Relaxed surfaces of Te5AlCuMg3 (P3m1)

Miller indices refer to the conventional cell with roughly a = 4.2 Å, c = 17.2 Å. A slab's termination, or an adsorbate's site, needn't be the most stable one. Unless it was free, the lattice is the bulk crystal's, which may come from another functional.

A (0001) slab (1 Al, 1 Cu, 3 Mg and 5 Te atoms), relaxed in r2SCAN+rVV10 with the first 4 atoms held:
10
Lattice="4.2228 0 0 -2.1114 3.657 0 0 0 28.9152" pbc="T T F"
Te 0 2.438 11.409
Mg 0 0 13.104
Te 2.111 1.219 14.812
Mg 0 2.438 16.53
Te 2.111 1.219 7.764
Cu 0 2.438 8.604
Mg 0 0 9.636
Te 0 0 18.049
Al 0 0 20.568
Te 0 2.438 21.743

A (11-20) slab (5 Al, 5 Cu, 15 Mg and 25 Te atoms), relaxed in r2SCAN+rVV10 with the first 10 atoms held:
50
Lattice="7.314 0 0 0 17.2026 0 0 0 22.7655" pbc="T T F"
Al 3.657 2.467 11.383
Te 6.095 3.645 11.383
Cu 6.095 6.253 11.383
Te 1.219 7.05 11.383
Mg 3.657 8.789 11.383
Te 6.095 10.502 11.383
Mg 3.657 12.197 11.383
Te 1.219 13.904 11.383
Mg 6.095 15.623 11.383
Te 3.657 17.152 11.383
Te 5.287 10.512 6.467
Te 3.734 17.004 6.712
Te 1.099 7.157 6.936
Te 1.05 13.852 7.118
Te 6.176 3.64 7.16
Mg 3.353 8.73 7.449
Mg 6.155 15.645 7.446
Mg 3.372 12.179 7.56
Al 4.258 2.056 7.684
Mg 6.803 9.109 8.368
Mg 2.411 15.643 9
Cu 2.318 6.149 9.063
Al 7.312 2.592 9.207
Te 2.53 3.53 9.193
Cu 7.251 6.598 9.162
Te 0.073 0.035 9.326
Te 4.734 7.097 9.293
Mg 7.269 12.389 9.347
Te 4.791 13.941 9.286
Te 2.117 10.465 9.351
Te 0.073 0.035 13.44
Te 2.117 10.465 13.415
Mg 7.269 12.389 13.419
Te 4.734 7.097 13.472
Te 4.791 13.941 13.48
Al 7.312 2.592 13.559
Te 2.53 3.53 13.573
Cu 7.251 6.598 13.604
Cu 2.318 6.149 13.703
Mg 2.411 15.643 13.766
Mg 6.803 9.109 14.397
Al 4.258 2.056 15.081
Mg 3.372 12.179 15.206
Mg 3.353 8.73 15.316
Mg 6.155 15.645 15.319
Te 6.176 3.64 15.606
Te 1.05 13.852 15.648
Te 1.099 7.157 15.829
Te 3.734 17.004 16.053
Te 5.287 10.512 16.299

A (10-10) slab (3 Al, 3 Cu, 9 Mg and 15 Te atoms), relaxed in r2SCAN+rVV10 with the first 10 atoms held:
30
Lattice="4.2228 0 0 0 17.2026 0 0 0 26.5101" pbc="T T F"
Te 0 3.645 12.036
Cu 0 6.253 12.036
Te 0 10.502 12.036
Mg 0 15.623 12.036
Te 2.111 7.05 13.255
Te 2.111 13.904 13.255
Al 0 2.467 14.474
Mg 0 8.789 14.474
Mg 0 12.197 14.474
Te 0 17.152 14.474
Te 0 16.735 6.716
Te 2.111 3.181 8.245
Mg 2.111 15.599 8.291
Al 0 1.428 8.389
Te 0 7.131 9.411
Te 0 13.836 9.553
Cu 2.111 6.362 10.637
Te 2.111 0.029 10.686
Al 2.111 2.604 10.797
Mg 2.111 12.422 10.942
Mg 2.111 8.842 10.991
Te 2.111 10.524 15.467
Te 2.111 3.423 15.712
Cu 2.111 5.977 15.696
Mg 2.111 15.49 15.652
Te 0 7.073 16.769
Te 0 13.95 16.907
Mg 2.111 8.907 17.885
Mg 2.111 12.012 17.968
Te 0 10.471 19.225

A (01-16) slab (5 Al, 5 Cu, 15 Mg and 25 Te atoms), relaxed in r2SCAN+rVV10 with the first 20 atoms held:
50
Lattice="4.2228 0 0 0 27.8817 0 0 0 25.9309" pbc="T T F"
Te 2.111 18.951 10.789
Mg 2.111 21.915 10.96
Te 2.111 24.887 11.12
Mg 2.111 27.866 11.272
Mg 0 16.935 11.385
Te 2.111 2.847 11.573
Te 2.111 8.964 11.673
Al 0 7.278 11.848
Cu 0 13.451 11.877
Te 2.111 14.902 12.002
Te 0 21.829 13.046
Mg 0 24.793 13.216
Te 0 27.765 13.377
Mg 0 2.863 13.528
Mg 2.111 19.813 13.641
Te 0 5.725 13.829
Te 0 11.842 13.929
Al 2.111 10.156 14.104
Cu 2.111 16.329 14.133
Te 0 17.78 14.258
Te 2.111 3.242 7.242
Al 0 1.606 7.461
Te 0 16.377 8.384
Te 0 21.975 8.863
Mg 0 19.116 8.979
Mg 2.111 14.695 9.204
Te 0 27.573 9.16
Mg 0 24.662 9.311
Te 0 6.136 9.407
Te 0 12.306 9.513
Al 2.111 4.471 9.635
Cu 2.111 11.209 10.329
Cu 0 20.174 15.271
Te 2.111 24.726 15.253
Te 2.111 2.601 15.494
Mg 2.111 27.641 15.539
Mg 2.111 5.535 16.113
Te 2.111 8.538 16.106
Mg 0 22.731 16.053
Te 2.111 14.854 16.219
Al 0 13.314 16.402
Te 2.111 20.575 16.707
Mg 0 9.838 17.276
Mg 0 2.698 17.392
Cu 2.111 22.952 17.68
Te 0 27.714 17.726
Te 0 5.352 17.963
Mg 2.111 25.667 18.101
Te 0 12.07 18.641
Te 0 23.738 18.94
